Relaxed structures from a DFT study of an adatom of H on free-standing monolayer phosphorene

They can include metastable forms and reference structures, such as a clean host or a free molecule. Learned potentials proposed many of the starting structures, and made any amorphous part.

A slab (HP144, net moment 1 μB), relaxed in rev-vdW-DF2:
145
Lattice="19.8523 0 0 0 27.2467 0 0 0 18" pbc="T T F"
P 0 26.721 6.948
P 1.665 25.323 7.192
P 18.187 25.323 7.192
P 8.27 2.658 7.334
P 11.583 2.658 7.334
P 9.926 4.152 7.343
P 4.96 7.188 7.348
P 8.27 7.189 7.346
P 11.583 7.189 7.346
P 14.893 7.188 7.348
P 6.615 8.682 7.342
P 9.926 8.681 7.342
P 13.237 8.682 7.342
P 1.654 11.735 7.336
P 4.962 11.736 7.334
P 8.271 11.736 7.332
P 11.581 11.736 7.332
P 14.89 11.736 7.334
P 18.199 11.735 7.336
P 0 13.229 7.33
P 3.307 13.229 7.329
P 6.617 13.23 7.328
P 9.926 13.23 7.327
P 13.236 13.23 7.328
P 16.545 13.229 7.329
P 1.654 16.285 7.313
P 4.962 16.285 7.315
P 8.271 16.286 7.316
P 11.581 16.286 7.316
P 14.891 16.285 7.315
P 18.198 16.285 7.313
P 0 17.778 7.308
P 3.308 17.778 7.309
P 6.616 17.779 7.311
P 9.926 17.779 7.31
P 13.237 17.779 7.311
P 16.545 17.778 7.309
P 1.654 20.839 7.285
P 4.955 20.832 7.302
P 8.268 20.827 7.295
P 11.584 20.827 7.295
P 14.897 20.832 7.303
P 18.198 20.839 7.285
P 0 22.329 7.29
P 3.307 22.331 7.29
P 6.613 22.322 7.289
P 9.926 22.317 7.287
P 13.239 22.322 7.289
P 16.545 22.331 7.29
P 4.955 25.395 7.278
P 8.271 25.37 7.282
P 11.581 25.37 7.283
P 14.897 25.395 7.278
P 3.28 26.874 7.279
P 6.623 26.873 7.298
P 9.926 26.864 7.296
P 13.229 26.873 7.298
P 16.572 26.874 7.279
P 1.628 2.608 7.436
P 4.96 2.64 7.354
P 14.893 2.64 7.354
P 18.224 2.608 7.436
P 0 4.124 7.398
P 3.286 4.109 7.381
P 6.607 4.143 7.351
P 13.246 4.143 7.351
P 16.566 4.109 7.382
P 1.653 7.183 7.366
P 18.2 7.183 7.366
P 0 8.677 7.358
P 3.304 8.679 7.352
P 16.548 8.679 7.352
P 3.301 0.344 9.44
P 16.551 0.343 9.44
P 6.632 0.356 9.436
P 9.926 0.371 9.431
P 13.22 0.355 9.436
P 6.617 14.019 9.449
P 9.926 14.019 9.448
P 13.235 14.019 9.449
P 1.654 15.514 9.442
P 4.962 15.513 9.443
P 8.272 15.513 9.443
P 11.581 15.513 9.443
P 14.89 15.513 9.443
P 18.199 15.514 9.442
P 0 18.572 9.429
P 3.304 18.569 9.43
P 6.615 18.565 9.433
P 9.926 18.568 9.431
P 13.237 18.565 9.433
P 16.548 18.569 9.43
P 1.653 20.064 9.417
P 4.961 20.06 9.429
P 8.27 20.06 9.424
P 11.583 20.06 9.424
P 14.892 20.06 9.429
P 18.2 20.064 9.417
P 0 23.128 9.419
P 3.29 23.135 9.412
P 6.608 23.109 9.409
P 9.926 23.097 9.41
P 13.245 23.109 9.409
P 16.562 23.135 9.412
P 1.632 24.63 9.355
P 4.959 24.611 9.4
P 8.272 24.592 9.407
P 11.58 24.592 9.407
P 14.893 24.611 9.4
P 18.221 24.63 9.355
P 4.966 1.828 9.464
P 14.887 1.828 9.465
P 8.273 1.863 9.452
P 11.579 1.863 9.452
P 0 4.928 9.512
P 3.313 4.919 9.498
P 6.616 4.918 9.476
P 9.926 4.92 9.47
P 13.236 4.918 9.476
P 16.539 4.919 9.498
P 1.661 6.416 9.497
P 4.963 6.414 9.474
P 8.271 6.413 9.472
P 11.581 6.413 9.472
P 14.889 6.414 9.474
P 18.192 6.416 9.497
P 0 9.472 9.477
P 3.309 9.472 9.472
P 6.616 9.469 9.464
P 9.926 9.468 9.463
P 13.236 9.469 9.464
P 16.543 9.472 9.472
P 1.655 10.965 9.465
P 4.964 10.964 9.461
P 8.272 10.962 9.459
P 11.581 10.962 9.459
P 14.888 10.964 9.462
P 18.197 10.965 9.465
P 0 14.021 9.451
P 3.308 14.02 9.45
P 16.545 14.02 9.45
P 0 0.46 9.603
P 1.716 1.919 9.583
P 18.137 1.919 9.584
H -0.001 0.389 11.052

A slab (HP144, charge -1), relaxed in rev-vdW-DF2:
145
Lattice="19.8523 0 0 0 27.2467 0 0 0 18" pbc="T T F"
P 0 26.774 6.886
P 0 17.787 7.242
P 0 22.342 7.199
P 3.292 22.345 7.227
P 6.607 22.324 7.249
P 9.926 22.316 7.246
P 13.245 22.324 7.25
P 16.561 22.345 7.227
P 1.629 25.339 7.185
P 18.224 25.339 7.186
P 4.945 25.397 7.246
P 8.269 25.369 7.249
P 11.583 25.37 7.249
P 14.907 25.396 7.246
P 4.957 2.628 7.33
P 14.895 2.628 7.33
P 8.269 2.657 7.304
P 11.583 2.657 7.305
P 6.6 4.136 7.325
P 9.926 4.149 7.316
P 13.252 4.136 7.325
P 1.65 7.168 7.328
P 4.957 7.18 7.312
P 8.268 7.186 7.311
P 11.584 7.186 7.311
P 14.895 7.18 7.311
P 18.202 7.168 7.328
P 0 8.664 7.316
P 3.298 8.668 7.312
P 6.611 8.677 7.305
P 9.926 8.677 7.305
P 13.241 8.677 7.305
P 16.554 8.667 7.312
P 1.651 11.735 7.294
P 4.957 11.737 7.292
P 8.269 11.737 7.292
P 11.583 11.737 7.292
P 14.895 11.737 7.292
P 18.202 11.735 7.294
P 0 13.23 7.277
P 3.303 13.229 7.279
P 6.613 13.23 7.283
P 9.926 13.229 7.285
P 13.239 13.23 7.283
P 16.55 13.229 7.279
P 1.649 16.292 7.275
P 4.954 16.292 7.275
P 8.268 16.29 7.273
P 11.585 16.291 7.273
P 14.899 16.292 7.275
P 18.203 16.292 7.275
P 3.301 17.786 7.254
P 6.61 17.782 7.264
P 9.926 17.781 7.267
P 13.242 17.782 7.264
P 16.551 17.786 7.254
P 1.645 20.849 7.252
P 4.94 20.845 7.264
P 8.264 20.829 7.253
P 11.588 20.829 7.253
P 14.913 20.845 7.264
P 18.207 20.849 7.252
P 3.264 26.868 7.254
P 6.618 26.868 7.268
P 9.926 26.861 7.266
P 13.235 26.868 7.268
P 16.588 26.867 7.254
P 1.622 2.564 7.406
P 18.231 2.565 7.406
P 0 4.084 7.367
P 3.274 4.081 7.354
P 16.579 4.082 7.354
P 3.299 0.33 9.412
P 16.553 0.331 9.412
P 6.632 0.35 9.407
P 9.926 0.368 9.4
P 13.22 0.35 9.407
P 4.963 1.816 9.44
P 14.889 1.816 9.44
P 8.272 1.857 9.419
P 11.58 1.857 9.419
P 6.614 4.918 9.447
P 9.926 4.922 9.441
P 13.238 4.918 9.446
P 4.956 6.407 9.438
P 8.269 6.413 9.438
P 11.583 6.413 9.438
P 14.897 6.407 9.438
P 0 9.468 9.437
P 3.306 9.469 9.432
P 6.613 9.47 9.425
P 9.926 9.47 9.424
P 13.239 9.469 9.425
P 16.547 9.469 9.432
P 1.652 10.962 9.428
P 4.959 10.963 9.421
P 8.269 10.962 9.418
P 11.583 10.962 9.418
P 14.894 10.963 9.421
P 18.2 10.962 9.428
P 0 14.024 9.404
P 3.303 14.025 9.404
P 6.612 14.023 9.403
P 9.926 14.024 9.403
P 13.24 14.023 9.403
P 16.55 14.025 9.404
P 1.651 15.519 9.412
P 4.957 15.517 9.404
P 8.269 15.515 9.398
P 11.583 15.515 9.398
P 14.895 15.517 9.404
P 18.202 15.519 9.412
P 0 18.581 9.378
P 3.295 18.578 9.382
P 6.607 18.572 9.385
P 9.926 18.57 9.386
P 13.245 18.572 9.385
P 16.558 18.578 9.382
P 1.647 20.076 9.401
P 4.952 20.067 9.391
P 8.267 20.06 9.379
P 11.585 20.06 9.379
P 14.9 20.067 9.391
P 18.205 20.076 9.401
P 0 23.128 9.365
P 3.272 23.14 9.361
P 6.602 23.108 9.368
P 9.926 23.094 9.368
P 13.251 23.108 9.368
P 16.58 23.14 9.361
P 1.619 24.638 9.379
P 4.948 24.605 9.362
P 8.27 24.585 9.369
P 11.583 24.585 9.37
P 14.904 24.605 9.362
P 18.233 24.638 9.38
P 0 4.907 9.483
P 3.311 4.905 9.468
P 16.542 4.905 9.468
P 1.656 6.399 9.462
P 18.197 6.398 9.462
P 1.708 1.895 9.559
P 18.144 1.895 9.559
P 0 0.417 9.657
H 0 0.54 11.114
